Relaxed structures: Pn-3m Ag2O(100) on Fm-3m CaO(100)

1 cell of Ag2O(100) on 2 of CaO(100), with [001] along [001]; the film is strained by +1.4% and +1.4% in the plane and −2.7% along its normal. The learned potential PET-MAD placed the film on the substrate, for up to three pairs of terminations. DFT then relaxed up to 6 Å on each side of the interface, with the rest of the substrate held and the rest of the film rigid, and the same atoms of each slab alone.

The interface (20 Ag, 16 Ca and 26 O atoms), relaxed in r2SCAN+rVV10:
62
Lattice="3.3892 3.3892 0 -3.3892 3.3892 0 0 0 53.76" pbc="T T F"
Ca -1.694 5.081 6.824
Ca 1.695 5.081 6.824
O -0.001 3.386 6.855
O -0.001 6.775 6.855
O 1.694 1.694 9.2
Ca -3.388 3.388 9.19
Ca 0.001 3.388 9.19
O 1.694 5.084 9.2
O 0 0 11.582
Ca -1.695 1.695 11.582
Ca 1.695 1.695 11.582
O 0 3.389 11.582
Ca 0 0 13.978
O -1.695 1.695 13.978
O 1.695 1.695 13.978
Ca 0 3.389 13.978
O 0 0 16.375
Ca -1.695 1.695 16.375
Ca 1.695 1.695 16.375
O 0 3.389 16.375
Ca 0 0 18.771
O -1.695 1.695 18.771
O 1.695 1.695 18.771
Ca 0 3.389 18.771
Ca 1.69 5.08 21.145
O 0.008 0.008 21.159
O -0.005 3.383 21.17
Ca -1.688 5.089 21.162
O -1.667 5.107 23.439
Ca -0.016 3.369 23.491
O 1.684 5.057 23.514
Ca 0.011 0.03 23.643
Ag 1.382 4.979 25.725
O -2.885 3.664 26
Ag -1.176 3.768 27.188
Ag 2.449 3.287 27.403
O 0.56 3.391 28.306
Ag 0.585 1.713 29.488
Ag 0.671 5.061 29.495
O -2.67 3.387 30.622
Ag -0.975 3.387 31.771
Ag 2.414 3.387 31.771
O 0.72 3.387 32.921
Ag 0.72 1.693 34.071
Ag 0.72 5.082 34.071
O -2.67 3.387 35.221
Ag -0.975 3.387 36.371
Ag 2.414 3.387 36.371
O 0.72 3.387 37.52
Ag 0.72 1.693 38.67
Ag 0.72 5.082 38.67
O -2.67 3.387 39.82
Ag -0.975 3.387 40.97
Ag 2.414 3.387 40.97
O 0.72 3.387 42.119
Ag 0.714 1.679 43.267
Ag 0.71 5.096 43.279
O -2.688 3.39 44.465
Ag -0.895 3.565 45.52
Ag 2.298 3.577 45.519
O 0.699 3.813 46.762
Ag 0.713 1.659 46.955

The strained slab of Pn-3m Ag2O(100) alone (20 Ag and 10 O atoms), relaxed in r2SCAN+rVV10:
30
Lattice="3.3892 3.3892 0 -3.3892 3.3892 0 0 0 34.56" pbc="T T F"
Ag 0.74 5.043 6.675
O -2.665 3.798 6.901
Ag -1.062 3.585 8.145
Ag 2.515 3.572 8.147
O 0.726 3.401 9.199
Ag 0.724 1.72 10.385
Ag 0.727 5.075 10.397
O -2.666 3.397 11.533
Ag -0.972 3.397 12.682
Ag 2.417 3.397 12.682
O 0.723 3.397 13.832
Ag 0.723 1.702 14.982
Ag 0.723 5.091 14.982
O -2.666 3.397 16.132
Ag -0.972 3.397 17.282
Ag 2.417 3.397 17.282
O 0.723 3.397 18.431
Ag 0.723 1.702 19.581
Ag 0.723 5.091 19.581
O -2.666 3.397 20.731
Ag -0.972 3.397 21.881
Ag 2.417 3.397 21.881
O 0.723 3.397 23.03
Ag 0.717 1.688 24.178
Ag 0.713 5.105 24.19
O -2.684 3.4 25.376
Ag -0.892 3.574 26.431
Ag 2.301 3.587 26.43
O 0.703 3.822 27.673
Ag 0.717 1.668 27.866
